Relaxed structures from a DFT study of randomly placed interstitial N atoms in Co (P63/mmc); 3.1 per 100 lattice sites, begun with parallel moments

They can include metastable forms, forms that only their symmetry keeps from distorting, and reference structures, such as a clean host or a free molecule. Many lattices were held, and may come from another functional. Learned potentials proposed many of the starting structures, and made any amorphous part.

A periodic cell (192 Co and 6 N atoms, net moment 289.3 μB), relaxed in PBEsol with the lattice free:
198
Lattice="11.1099 2.1395 3.9862 4.9389 -0.0005 -11.9616 -2.468 12.8306 0.0012" pbc="T T T"
Co 6.161 3.555 -10.968
Co 4.989 5.658 -11.013
Co 3.707 7.927 -10.989
Co 6.169 7.878 -10.992
Co 4.917 1.423 -10.945
Co 7.392 1.426 -10.946
Co 4.931 9.979 -10.947
Co 3.69 12.111 -10.941
N 3.698 6.414 -9.963
N 8.639 6.409 -9.971
Co 3.695 0.712 -8.963
Co 6.16 0.707 -8.965
Co 4.931 2.839 -8.965
Co 7.394 2.842 -8.964
Co 3.698 9.304 -8.951
Co 6.168 9.271 -8.956
Co 2.458 11.409 -8.976
Co 4.936 11.404 -8.963
Co 7.406 11.403 -8.966
Co 9.875 11.406 -8.961
Co 9.809 2.869 -8.913
Co 12.413 2.887 -8.913
Co 3.696 4.91 -8.919
Co 6.172 4.943 -8.934
Co 8.637 4.917 -8.916
Co 11.14 4.995 -8.931
Co 9.902 7.146 -8.881
Co 2.399 7.163 -8.92
Co 4.991 7.164 -8.912
Co 7.356 7.169 -8.917
Co 8.633 9.311 -8.945
Co 11.048 9.298 -8.919
Co 6.133 13.524 -8.945
Co 8.639 13.473 -8.91
Co 4.935 1.428 -6.981
Co 7.403 1.428 -6.973
Co 3.704 3.55 -6.963
Co 6.172 3.554 -6.962
Co 13.581 3.564 -6.955
Co 2.457 5.693 -6.954
Co 4.945 5.692 -6.951
Co 14.81 5.654 -6.984
Co 3.7 7.837 -6.967
Co 13.514 7.785 -6.995
Co 2.454 9.976 -6.993
Co 4.948 9.975 -6.985
Co 7.405 9.984 -6.966
Co 12.302 10.013 -6.966
Co 1.221 12.126 -7
Co 3.704 12.13 -7.001
Co 6.184 12.122 -6.982
Co 8.643 12.104 -6.955
Co 11.105 12.127 -6.966
Co 13.574 12.13 -6.968
Co 12.337 14.263 -6.966
Co 9.863 1.418 -6.949
Co 8.629 3.555 -6.938
Co 11.104 3.565 -6.939
Co 7.401 5.698 -6.943
Co 9.879 5.694 -6.934
Co 12.339 5.684 -6.949
Co 6.172 7.849 -6.944
Co 11.103 7.839 -6.928
Co 8.631 7.857 -6.939
Co 9.862 9.99 -6.95
Co 9.881 14.252 -6.948
Co 2.418 11.441 -5.06
Co 3.71 0.727 -5.015
Co 6.178 0.754 -5.009
Co 12.343 2.85 -4.974
Co 2.467 2.865 -5.002
Co 4.939 2.859 -4.99
Co 7.411 2.853 -4.976
Co 9.877 2.852 -4.974
Co 1.232 4.984 -4.992
Co 3.704 4.987 -4.987
Co 6.178 4.983 -4.987
Co 8.645 4.986 -4.974
Co 11.108 4.984 -4.972
Co 13.577 4.979 -4.969
Co 2.466 7.117 -4.987
Co 4.941 7.118 -4.98
Co 7.409 7.122 -4.973
Co 9.871 7.129 -4.966
Co 12.305 7.103 -4.954
Co 1.199 9.244 -5.009
Co 3.703 9.19 -5.031
Co 6.209 9.25 -4.99
Co 8.641 9.269 -4.975
Co 11.096 9.274 -4.968
Co -0.005 11.401 -5.019
Co 5.004 11.447 -5.033
Co 7.416 11.41 -4.982
Co 9.88 11.408 -4.977
Co 12.332 11.415 -4.98
Co 6.181 13.549 -4.985
Co 8.639 13.54 -4.977
Co 11.106 13.548 -4.987
N 3.704 10.697 -3.995
Co 7.422 1.436 -2.996
Co 2.473 1.5 -3.047
Co 4.976 1.455 -3.017
Co 1.234 3.567 -3.008
Co 3.706 3.576 -3.004
Co 6.184 3.568 -3.001
Co 8.651 3.569 -2.993
Co 11.113 3.565 -2.988
Co 13.576 3.568 -2.996
Co 2.473 5.695 -3.008
Co 4.951 5.698 -3.008
Co 7.422 5.701 -2.998
Co 9.882 5.702 -2.99
Co 12.342 5.699 -2.983
Co 1.235 7.833 -2.996
Co 3.709 7.8 -2.994
Co 6.185 7.836 -2.999
Co 8.648 7.845 -2.992
Co 11.111 7.844 -2.984
Co -0.004 9.946 -3.015
Co 2.41 9.941 -2.951
Co 5.008 9.947 -2.955
Co 7.421 9.982 -2.992
Co 9.882 9.983 -2.985
Co 12.331 9.985 -2.98
Co 1.27 12.105 -3.039
Co 6.217 12.142 -2.984
Co 8.649 12.12 -3
Co 11.107 12.122 -2.995
Co 7.415 14.264 -2.999
Co 9.872 14.256 -3.002
Co 3.718 12.196 -2.948
N -0.016 12.836 -1.991
Co 3.775 0.759 -0.976
Co -0.001 2.847 -1.006
Co 2.467 2.891 -1.002
Co 4.944 2.863 -1.027
Co 7.427 2.86 -1.024
Co 9.883 2.851 -1.011
Co 12.339 2.856 -1.025
Co 1.237 4.981 -1.038
Co 3.714 4.987 -1.036
Co 6.191 4.996 -1.045
Co 8.655 4.99 -1.015
Co 11.112 4.989 -1.011
Co 0.013 7.135 -1.023
Co 2.468 7.127 -1.026
Co 4.943 7.126 -1.044
Co 7.421 7.112 -1.033
Co 9.889 7.118 -1.018
Co -1.23 9.281 -1.006
Co 1.223 9.258 -0.99
Co 3.704 9.265 -1.003
Co 6.181 9.272 -1.014
Co 8.655 9.274 -1.02
Co 11.108 9.262 -1.005
Co 2.5 11.393 -0.965
Co 4.961 11.416 -0.986
Co 7.415 11.417 -1.011
Co 9.872 11.41 -1.011
Co 6.195 13.544 -1.012
Co 8.632 13.541 -1.021
Co 3.72 13.557 -0.997
Co 1.171 0.752 -0.939
Co 0.006 11.339 -0.943
Co 6.18 3.623 0.941
Co 2.412 5.661 0.938
Co 4.998 5.672 0.937
Co 6.145 7.818 0.907
Co 8.707 7.805 0.944
Co 3.705 7.914 0.947
Co 9.817 14.222 0.939
Co 4.869 1.383 0.985
Co 7.473 1.396 0.952
Co 3.663 3.537 0.967
Co 8.682 3.579 0.978
Co 11.088 3.579 0.973
Co 7.421 5.663 0.97
Co 9.892 5.701 0.987
Co 11.119 7.838 0.978
Co 2.461 9.984 1.006
Co 4.91 10.004 0.988
Co 9.909 10.002 0.972
Co 7.406 10.054 0.951
Co 1.233 12.116 1.02
Co 3.707 12.088 0.998
Co 6.183 12.129 0.994
Co 8.632 12.129 0.986
Co 7.412 14.251 0.992
N 6.185 2.141 2.006
N 7.411 8.551 1.995
Co 9.879 2.857 2.994
Co 8.652 4.982 2.988
Co 7.397 7.044 3.026
Co 9.915 7.101 2.975
Co 8.705 9.317 3.015
Co 7.406 11.446 3.007
Co 6.201 13.532 3.014
Co 8.614 13.532 3.006

A periodic cell (192 Co and 6 N atoms, net moment 289.5 μB), relaxed in PBEsol with the lattice free:
198
Lattice="1.2354 -2.1395 11.958 -11.113 -6.419 -0.0007 6.1719 -10.6954 -3.9851" pbc="T T T"
Co -4.941 -15.679 -2.987
Co -2.468 -15.682 -2.992
Co -3.701 -13.545 -2.993
Co -1.237 -13.542 -2.984
Co 1.224 -13.54 -2.983
Co -0.009 -11.413 -2.986
Co 2.455 -11.404 -2.973
Co 4.936 -11.393 -2.972
Co 3.702 -9.274 -2.98
Co -3.709 -16.398 -1.013
Co -4.947 -14.252 -1.018
Co -2.46 -14.251 -1.023
Co -0.006 -14.257 -1.01
Co -6.155 -12.129 -1.014
Co -3.699 -12.111 -1.018
Co -1.234 -12.118 -1.002
Co 1.224 -12.116 -0.995
Co 3.696 -12.103 -1.005
Co -7.389 -9.975 -1.013
Co -4.93 -9.99 -1.005
Co -2.468 -9.99 -1
Co -0.005 -9.987 -0.992
Co 2.465 -9.982 -0.987
Co 4.924 -9.981 -1.008
Co -3.709 -7.855 -0.999
Co -1.251 -7.863 -0.987
Co 1.232 -7.865 -0.979
Co 3.718 -7.854 -0.991
Co -6.169 -7.845 -0.999
Co -2.477 -5.724 -0.984
Co -0.023 -5.725 -0.99
Co 2.486 -5.72 -0.994
Co 1.267 -3.57 -0.989
Co -2.409 -15.712 0.942
Co -3.705 -13.471 0.944
Co -7.341 -11.437 0.943
Co -5.003 -15.719 0.951
Co -6.202 -13.533 0.98
Co -1.21 -13.522 0.979
Co 1.194 -13.524 0.981
Co -4.926 -11.404 0.986
Co -2.463 -11.404 0.986
Co -0.006 -11.4 0.993
Co 2.458 -11.398 0.995
Co 4.924 -11.4 0.989
Co -3.691 -9.276 0.986
Co -1.236 -9.276 0.988
Co 1.22 -9.274 0.992
Co 3.692 -9.278 0.999
Co -8.637 -9.186 0.958
Co -6.134 -9.245 0.97
Co 2.465 -7.179 0.982
Co -9.864 -7.109 1.01
Co -7.401 -7.115 0.987
Co -4.934 -7.122 0.985
Co -2.474 -7.136 1
Co -0.015 -7.144 0.992
Co -6.174 -4.979 0.985
Co -3.713 -4.992 0.992
Co -1.248 -5.012 1.002
Co 1.164 -5.035 0.953
Co -2.488 -2.855 1.014
Co -0.029 -2.834 1.008
N -3.701 -14.97 1.99
N 2.461 -4.282 1.983
Co -3.701 -16.462 3.044
Co -1.214 -16.41 3.015
Co -0.007 -14.251 2.997
Co -4.999 -14.229 3.036
Co -2.411 -14.217 3.04
Co 2.4 -14.214 3.033
Co -6.139 -12.137 2.997
Co -3.693 -12.082 2.995
Co -1.226 -12.118 2.988
Co 1.22 -12.117 2.986
Co 3.697 -12.078 2.998
Co 6.174 -12.103 2.99
Co -4.929 -9.987 2.964
Co -2.45 -9.992 2.97
Co -0.005 -9.983 2.985
Co 2.46 -9.98 2.984
Co 4.905 -9.998 3.005
Co -7.337 -9.94 2.999
Co -1.237 -7.857 2.97
Co 1.225 -7.855 2.98
Co -8.642 -7.798 2.997
Co -6.176 -7.833 2.961
Co -3.702 -7.847 2.955
Co 3.7 -7.849 2.986
Co 2.472 -5.783 3.029
Co -7.396 -5.698 2.964
Co -4.955 -5.692 2.95
Co -2.48 -5.716 2.965
Co -0.029 -5.737 2.984
Co -3.725 -3.554 2.963
Co -1.241 -3.556 2.973
Co 1.17 -3.525 3.033
Co -0.007 -1.413 2.99
Co -3.64 -9.319 4.929
Co -2.435 -7.157 4.94
Co -4.948 -7.065 4.929
Co -3.769 -5.013 4.921
Co -1.174 -5.023 4.936
Co -2.483 -2.774 4.932
Co -3.705 -17.821 5.007
Co -4.946 -15.693 5.006
Co -2.458 -15.684 5.012
Co -0.008 -15.681 5.006
Co -6.176 -13.545 4.988
Co -3.698 -13.542 5.005
Co -1.225 -13.545 5.002
Co 1.213 -13.544 4.999
Co 3.662 -13.515 4.996
Co -4.931 -11.454 4.977
Co -7.397 -11.42 4.987
Co -2.454 -11.416 4.985
Co -0.001 -11.415 4.98
Co 2.461 -11.419 4.972
Co 4.934 -11.403 4.989
Co -8.641 -9.267 5.002
Co -6.239 -9.315 4.958
Co -1.227 -9.284 4.968
Co 1.225 -9.286 4.955
Co 3.709 -9.279 4.968
Co -9.883 -7.159 4.97
Co -7.435 -7.11 4.969
Co -0.004 -7.141 4.961
Co 2.468 -7.146 4.972
Co -6.175 -4.987 4.974
Co 1.235 -5.002 4.992
Co 0.012 -2.818 4.981
N -4.931 -8.559 5.978
N -2.477 -4.275 5.979
Co 2.468 -10.063 6.927
Co 1.176 -7.83 6.92
Co 3.773 -7.819 6.938
Co -3.692 -16.395 6.987
Co -1.233 -16.395 6.987
Co -4.925 -14.259 6.979
Co -2.458 -14.263 6.985
Co -0.005 -14.265 6.99
Co 2.453 -14.253 6.99
Co -6.159 -12.13 6.98
Co -3.694 -12.135 6.977
Co -1.233 -12.135 6.982
Co 1.229 -12.133 6.981
Co 3.693 -12.124 6.983
Co 6.175 -12.081 7.003
Co -4.931 -10.058 7.026
Co -7.428 -10.005 6.993
Co -2.438 -10.011 6.991
Co -0.032 -10.013 6.961
Co 4.972 -10.001 6.964
Co -1.239 -7.855 6.971
Co -8.651 -7.841 6.98
Co -6.238 -7.819 7.029
Co -3.647 -7.826 7.032
Co -2.476 -5.783 7.01
Co -4.976 -5.682 7.01
Co 0.032 -5.733 6.965
Co 2.489 -5.682 6.95
Co -1.182 -3.513 7.005
Co 1.241 -3.549 6.961
N 2.469 -8.57 7.975
Co 1.303 -5.014 8.926
Co 0.013 -2.764 8.949
Co -4.93 -15.694 8.968
Co -3.692 -13.552 8.963
Co -1.233 -13.554 8.967
Co -6.13 -13.533 8.981
Co 2.464 -11.455 8.988
Co -7.394 -11.406 8.973
Co -4.924 -11.42 8.984
Co -2.465 -11.419 8.974
Co -0.01 -11.423 8.971
Co -6.169 -9.273 8.991
Co -3.694 -9.284 8.994
Co -1.242 -9.286 8.981
Co 1.17 -9.328 9.011
Co 3.769 -9.318 9.016
Co -8.603 -9.242 8.963
Co -0.041 -7.165 8.969
Co -7.415 -7.116 8.993
Co -4.943 -7.119 8.999
Co -2.472 -7.145 9.002
Co 2.477 -7.069 9.01
Co -3.723 -4.993 8.999
Co -1.3 -5.036 8.957
N 0.004 -4.274 9.976
Co -7.396 -9.965 10.953
Co -3.71 -7.851 10.971
Co -8.635 -7.833 10.974
Co -6.175 -7.838 10.965
Co -0.004 -5.785 11.009
Co -4.947 -5.702 10.964
Co -2.51 -5.729 10.986
Co -1.299 -3.528 11.016
Co 1.307 -3.521 11.013

A periodic cell (192 Co and 6 N atoms, net moment 288.9 μB), relaxed in PBEsol with the lattice free:
198
Lattice="-4.9401 8.5558 7.9722 -4.941 -8.557 7.9728 9.8819 0.0003 7.973" pbc="T T T"
Co 0.006 -1.406 2.994
Co -1.232 0.722 2.982
Co 1.233 0.722 2.993
Co -2.475 -2.83 5.002
Co 0.007 -2.826 5.01
Co -1.231 -0.706 4.976
Co 1.233 -0.702 4.987
Co 3.696 -0.697 5
Co -2.463 1.423 4.957
Co 0.001 1.423 4.971
Co 2.469 1.428 4.978
Co -1.232 3.557 4.961
Co -3.688 0.714 6.948
Co -2.468 2.846 6.933
Co 0.005 2.832 6.934
Co 2.488 2.843 6.949
Co -1.247 4.991 6.941
Co -2.477 -5.711 7.004
Co -3.67 -3.59 6.973
Co -1.233 -3.553 6.996
Co 1.23 -3.543 7.006
Co -2.459 -1.422 6.959
Co 0.004 -1.416 6.977
Co 2.471 -1.417 6.985
Co 4.936 -1.409 6.977
Co -1.234 0.709 6.951
Co 1.241 0.712 6.958
Co 3.706 0.715 6.973
Co 6.172 0.713 6.98
Co -3.702 4.995 6.959
Co -1.231 -0.726 8.946
Co -4.936 1.427 8.941
Co -2.464 1.419 8.923
Co 0.006 1.376 8.919
Co 2.485 1.42 8.941
Co -1.278 3.534 8.876
Co 1.297 3.52 8.905
Co -3.693 3.578 8.929
Co -4.91 5.739 8.948
Co -2.499 5.733 8.947
Co -0.015 5.775 8.911
Co -4.94 -7.13 8.979
Co -2.483 -7.128 8.989
Co -3.699 -4.999 8.981
Co -1.246 -4.985 8.982
Co 1.222 -4.978 8.993
Co -4.874 -2.901 9.017
Co -2.464 -2.86 8.971
Co 2.465 -2.851 8.979
Co -0.002 -2.85 8.972
Co 4.905 -2.82 8.964
Co -3.664 -0.713 8.956
Co 1.241 -0.721 8.957
Co 3.706 -0.709 8.96
Co 6.176 -0.701 8.964
Co 8.651 -0.696 8.97
Co 4.943 1.426 8.952
Co 7.412 1.421 8.967
Co 3.722 3.555 8.955
Co -3.709 7.857 8.976
N 0.003 4.281 9.954
Co -2.471 -1.451 10.946
Co 0.002 -1.441 10.941
Co 2.477 -1.436 10.943
Co -3.708 0.639 10.919
Co -1.208 0.669 10.906
Co 1.251 0.687 10.917
Co 3.725 0.704 10.93
Co 6.178 0.721 10.941
Co 2.524 2.836 10.937
Co 4.953 2.849 10.944
Co -4.978 2.881 10.927
Co -2.445 2.871 10.909
Co -1.244 -7.834 10.978
Co -4.937 -5.709 10.962
Co -2.471 -5.707 10.969
Co -0.007 -5.702 10.976
Co 2.457 -5.691 10.99
Co -6.178 -3.589 10.977
Co -3.693 -3.583 10.971
Co -1.233 -3.574 10.957
Co 1.23 -3.568 10.968
Co 3.699 -3.561 10.974
Co 6.113 -3.522 11.014
Co -4.93 -1.442 10.981
Co 4.941 -1.421 10.953
Co 7.414 -1.374 10.968
Co -6.214 0.694 10.976
Co -0.003 2.767 10.961
Co 7.414 2.845 10.956
Co -6.119 5.047 11.025
Co -3.704 5.046 10.953
Co -1.289 5.04 11.004
Co 3.714 4.995 10.962
Co 1.296 5.054 10.986
Co -2.479 7.148 10.973
Co -0.017 7.178 11.004
N -3.709 2.129 11.983
Co -3.704 -5.001 12.943
Co -4.943 -2.868 12.945
Co -2.466 -2.881 12.939
Co -0.004 -2.872 12.94
Co 2.462 -2.873 12.938
Co -3.713 -0.768 12.944
Co 1.234 -0.763 12.908
Co -1.228 -0.744 12.924
Co 3.716 -0.71 12.917
Co 6.188 -0.702 12.933
Co -0.035 1.357 12.888
Co 2.538 1.387 12.891
Co 4.954 1.422 12.923
Co 1.258 3.649 12.925
Co 3.755 3.587 12.928
Co 6.188 3.563 12.937
Co -0.005 -7.129 12.96
Co 2.466 -7.129 12.975
Co -1.233 -5 12.95
Co 1.23 -4.997 12.96
Co 3.698 -5.008 12.961
Co 6.155 -5 12.989
Co -7.415 -2.858 12.958
Co 4.94 -2.856 12.955
Co -6.188 -0.72 12.965
Co -7.43 1.408 12.996
Co -5.03 1.398 13.006
Co -2.397 1.386 12.985
Co -6.215 3.589 13.009
Co -3.722 3.647 13.012
Co -1.244 3.616 12.97
Co -2.485 5.729 12.981
Co -0.002 5.736 12.982
Co 2.485 5.73 12.963
Co 4.947 5.71 12.962
Co 1.233 7.853 12.971
N 1.232 2.135 13.941
Co 0.002 -5.715 14.943
Co -3.698 -3.574 14.913
Co -1.236 -3.583 14.935
Co 1.204 -3.598 14.936
Co 3.704 -3.649 14.912
Co -2.473 -1.503 14.908
Co 0.03 -1.461 14.932
Co -4.984 -1.437 14.923
Co 2.424 -1.407 14.896
Co 5.01 -1.398 14.897
Co -3.788 0.739 14.947
Co -1.184 0.716 14.939
Co 3.758 0.729 14.931
Co 4.967 2.855 14.913
Co 3.726 5.01 14.93
Co 2.475 7.158 14.946
Co 3.704 -7.837 14.958
Co 2.469 -5.72 14.954
Co 4.939 -5.716 14.963
Co -7.421 -1.425 14.952
Co 1.245 0.642 14.996
Co -8.657 0.71 14.973
Co -6.203 0.708 14.978
Co -4.967 2.866 14.987
Co -2.48 2.906 14.972
Co -0.069 2.886 14.984
Co 2.551 2.889 14.956
Co -1.245 5.01 14.965
Co 1.23 5.055 14.951
Co 4.944 7.142 14.953
N 3.713 -2.149 15.948
N -2.48 -0.013 15.969
Co 1.237 -5.003 16.939
Co -2.433 -2.881 16.935
Co 0.007 -2.87 16.949
Co 1.159 3.556 16.926
Co 3.777 3.553 16.887
Co 2.475 5.788 16.904
Co 3.708 -5.04 16.96
Co 2.415 -2.897 16.994
Co -1.175 -0.76 17.013
Co -6.193 -0.708 16.957
Co -3.781 -0.743 17.008
Co 1.212 -0.717 16.986
Co 3.723 -0.652 16.99
Co -4.987 1.448 16.979
Co 0.022 1.44 16.995
Co 2.482 1.389 16.952
Co -2.475 1.497 17.008
Co -1.258 3.58 16.971
N 2.48 4.283 17.947
Co 1.227 -3.58 18.948
Co -2.464 -1.424 18.972
Co 0.009 -1.44 18.969
Co 2.462 -1.432 18.964
Co -3.716 0.73 18.972
Co -1.23 0.719 18.974
Co 1.23 0.699 18.971
Co -0.042 2.835 18.972
Co 2.456 2.786 18.997
Co -1.229 -0.703 20.947
Co 1.234 -0.714 20.947
Co -0.007 1.423 20.952
